Relaxed structures: P42/nmc ZrO2(001) on Fm-3m PbS(100)

5 cells of ZrO2(001) on 4 of PbS(100), with [2-10] along [011]; the film is strained by +4.5% and +4.5% in the plane and −1.5% along its normal. The learned potential PET-MAD placed the film on the substrate, for up to three pairs of terminations. DFT then relaxed up to 6 Å on each side of the interface, with the rest of the substrate held and the rest of the film rigid, and the same atoms of each slab alone.

The interface (70 O, 32 Pb, 32 S and 35 Zr atoms), relaxed in r2SCAN+rVV10:
169
Lattice="8.4066 0 0 0 8.4066 0 0 0 56" pbc="T T F"
Pb 2.106 2.104 7.519
Pb 6.309 2.104 7.519
Pb 2.106 6.307 7.519
Pb 6.309 6.307 7.519
S 0.006 0.008 7.566
S 4.209 0.008 7.566
S 0.006 4.211 7.566
S 4.209 4.211 7.566
S 2.107 2.099 10.296
S 6.31 2.099 10.296
Pb 0.003 4.201 10.34
Pb 4.206 4.201 10.34
S 2.107 6.302 10.296
S 6.31 6.302 10.296
Pb 0.003 8.404 10.34
Pb 4.206 8.404 10.34
S 0 0 13.449
S 4.203 0 13.449
Pb 2.102 2.102 13.449
Pb 6.305 2.102 13.449
S 0 4.203 13.449
S 4.203 4.203 13.449
Pb 2.102 6.305 13.449
Pb 6.305 6.305 13.449
Pb 0 0 16.422
Pb 4.203 0 16.422
S 2.102 2.102 16.422
S 6.305 2.102 16.422
Pb 0 4.203 16.422
Pb 4.203 4.203 16.422
S 2.102 6.305 16.422
S 6.305 6.305 16.422
S 0 0 19.394
S 4.203 0 19.394
Pb 2.102 2.102 19.394
Pb 6.305 2.102 19.394
S 0 4.203 19.394
S 4.203 4.203 19.394
Pb 2.102 6.305 19.394
Pb 6.305 6.305 19.394
Pb 0 0 22.366
Pb 4.203 0 22.366
S 2.102 2.102 22.366
S 6.305 2.102 22.366
Pb 0 4.203 22.366
Pb 4.203 4.203 22.366
S 2.102 6.305 22.366
S 6.305 6.305 22.366
Pb 2.102 2.115 25.198
S 4.149 4.158 25.337
S 8.383 8.386 25.261
Pb 6.309 2.11 25.395
S 0.014 4.171 25.377
Pb 2.072 6.301 25.377
Pb 6.319 6.324 25.354
S 4.19 8.401 25.476
S 6.208 2.143 28.211
S 1.9 6.27 28.194
Pb 4.294 4.209 28.333
S 6.397 6.448 28.253
Pb 0.075 8.374 28.326
Pb 4.43 0.037 28.372
Pb 0.053 4.308 28.377
S 2.245 2.457 29.444
O 0.396 8.193 30.702
O 4.842 3.925 30.807
O 8.155 5.205 30.842
O 3.054 7.027 30.797
O 5.889 0.129 30.882
Zr 1.252 6.469 31.518
Zr 3.287 3.079 31.653
Zr 6.545 4.517 31.781
Zr 7.499 0.612 31.985
Zr 4.412 7.778 31.964
O 7.066 2.63 32.39
O 2.16 4.575 32.42
O 3.711 1.253 32.562
O 5.477 6.124 32.599
O 8.368 7.338 33.011
O 0.711 1.514 33.392
O 2.605 6.99 33.391
O 4.309 3.561 33.545
O 5.944 0.146 33.563
O 7.466 4.889 33.618
Zr 8.257 3.128 34.311
Zr 3.174 5.056 34.335
Zr 4.794 1.688 34.404
Zr 6.647 6.616 34.383
Zr 1.417 8.302 34.438
O 6.482 2.651 35.236
O 1.427 4.289 35.158
O 3.019 1.018 35.266
O 4.775 6.102 35.258
O 8.055 7.845 35.437
O 0.403 2.153 36.13
O 3.737 3.893 36.127
O 2.066 7.14 36.111
O 5.347 0.59 36.165
O 7.115 5.558 36.154
Zr 6.949 1.637 37.069
Zr 1.905 3.318 37.069
Zr 5.267 4.999 37.069
Zr 0.223 6.681 37.069
Zr 3.586 8.362 37.069
O 2.75 1.637 38.054
O 6.113 3.319 38.054
O 1.069 5 38.054
O 4.431 6.681 38.054
O 7.794 8.363 38.054
O 5.272 0.796 38.644
O 0.229 2.477 38.644
O 3.591 4.159 38.644
O 6.954 5.84 38.644
O 1.91 7.521 38.644
Zr 1.064 0.795 39.63
Zr 4.426 2.477 39.63
Zr 7.789 4.158 39.63
Zr 2.745 5.839 39.63
Zr 6.108 7.521 39.63
O 2.747 1.633 40.616
O 6.11 3.314 40.616
O 1.066 4.996 40.616
O 4.429 6.677 40.616
O 7.791 8.358 40.616
O 5.268 0.793 41.204
O 0.225 2.475 41.204
O 3.587 4.156 41.204
O 6.95 5.837 41.204
O 1.906 7.519 41.204
Zr 6.949 1.637 42.191
Zr 1.905 3.318 42.191
Zr 5.267 4.999 42.191
Zr 0.223 6.681 42.191
Zr 3.586 8.362 42.191
O 2.437 1.479 43.095
O 5.799 3.16 43.095
O 0.755 4.842 43.095
O 4.118 6.523 43.095
O 7.481 8.204 43.095
O 4.563 0.427 44.056
O 7.926 2.108 44.056
O 2.882 3.789 44.056
O 6.244 5.471 44.056
O 1.2 7.152 44.056
Zr 0.106 0.333 44.915
Zr 3.469 2.014 44.915
Zr 6.831 3.696 44.915
Zr 1.787 5.377 44.915
Zr 5.15 7.058 44.915
O 1.943 0.936 45.718
O 5.305 2.617 45.718
O 0.262 4.298 45.718
O 3.624 5.98 45.718
O 6.987 7.661 45.718
O 8.089 1.233 46.868
O 3.045 2.914 46.868
O 6.408 4.596 46.868
O 1.364 6.277 46.868
O 4.727 7.958 46.868
Zr 6.541 0.124 47.638
Zr 1.497 1.806 47.638
Zr 4.859 3.487 47.638
Zr 8.222 5.168 47.638
Zr 3.178 6.849 47.638
O 2.3 0.203 48.452
O 5.662 1.885 48.452
O 0.619 3.566 48.452
O 3.981 5.247 48.452
O 7.344 6.928 48.452

The strained slab of P42/nmc ZrO2(001) alone (70 O and 35 Zr atoms), relaxed in r2SCAN+rVV10:
105
Lattice="8.4066 0 0 0 8.4066 0 0 0 30.72" pbc="T T F"
O 2.376 0.51 6.55
O 5.739 2.191 6.549
O 0.695 3.872 6.55
O 7.42 7.235 6.55
O 4.057 5.553 6.55
Zr 4.133 1.387 7.354
Zr 7.495 3.068 7.354
Zr 2.451 4.749 7.355
Zr 5.814 6.431 7.354
Zr 0.77 8.112 7.354
O 8.079 1.256 8.13
O 3.035 2.937 8.13
O 6.398 4.619 8.129
O 1.353 6.301 8.129
O 4.715 7.982 8.13
O 1.648 0.131 9.274
O 5.011 1.813 9.273
O 8.373 3.494 9.274
O 3.329 5.175 9.274
O 6.692 6.857 9.274
Zr 5.595 0.038 10.085
Zr 0.551 1.72 10.085
Zr 3.913 3.4 10.085
Zr 7.276 5.082 10.085
Zr 2.232 6.764 10.084
O 7.421 0.649 10.94
O 2.377 2.33 10.94
O 5.74 4.012 10.939
O 0.696 5.693 10.939
O 4.059 7.374 10.94
O 5.082 1.096 11.89
O 0.039 2.776 11.89
O 3.401 4.457 11.89
O 6.764 6.139 11.89
O 1.72 7.82 11.89
Zr 6.92 1.622 12.799
Zr 1.876 3.303 12.799
Zr 5.239 4.984 12.799
Zr 0.195 6.666 12.799
Zr 3.557 8.347 12.799
O 2.721 1.623 13.784
O 6.084 3.304 13.784
O 1.04 4.985 13.784
O 4.402 6.667 13.784
O 7.765 8.348 13.784
O 5.244 0.781 14.373
O 0.2 2.462 14.373
O 3.562 4.144 14.373
O 6.925 5.825 14.373
O 1.881 7.506 14.373
Zr 1.035 0.78 15.36
Zr 4.397 2.462 15.36
Zr 7.76 4.143 15.36
Zr 2.716 5.824 15.36
Zr 6.079 7.506 15.36
O 2.718 1.618 16.346
O 6.081 3.3 16.346
O 1.037 4.981 16.346
O 4.4 6.662 16.346
O 7.762 8.344 16.346
O 5.239 0.778 16.934
O 0.196 2.46 16.934
O 3.558 4.141 16.934
O 6.921 5.822 16.934
O 1.877 7.504 16.934
Zr 6.92 1.622 17.921
Zr 1.876 3.303 17.921
Zr 5.239 4.984 17.921
Zr 0.195 6.666 17.921
Zr 3.557 8.347 17.921
O 2.408 1.464 18.825
O 5.77 3.146 18.825
O 0.726 4.827 18.825
O 4.089 6.508 18.825
O 7.452 8.19 18.825
O 4.534 0.412 19.786
O 7.897 2.093 19.786
O 2.853 3.775 19.786
O 6.216 5.456 19.786
O 1.172 7.137 19.786
Zr 0.077 0.318 20.645
Zr 3.44 1.999 20.645
Zr 6.802 3.681 20.645
Zr 1.758 5.362 20.645
Zr 5.121 7.043 20.645
O 1.914 0.921 21.448
O 5.277 2.602 21.448
O 0.233 4.284 21.448
O 3.595 5.965 21.448
O 6.958 7.646 21.448
O 8.06 1.218 22.598
O 3.016 2.899 22.598
O 6.379 4.581 22.598
O 1.335 6.262 22.598
O 4.698 7.943 22.598
Zr 6.512 0.109 23.368
Zr 1.468 1.791 23.368
Zr 4.83 3.472 23.368
Zr 8.193 5.153 23.368
Zr 3.149 6.835 23.368
O 2.271 0.188 24.181
O 5.634 1.87 24.181
O 0.59 3.551 24.181
O 3.952 5.232 24.181
O 7.315 6.914 24.181
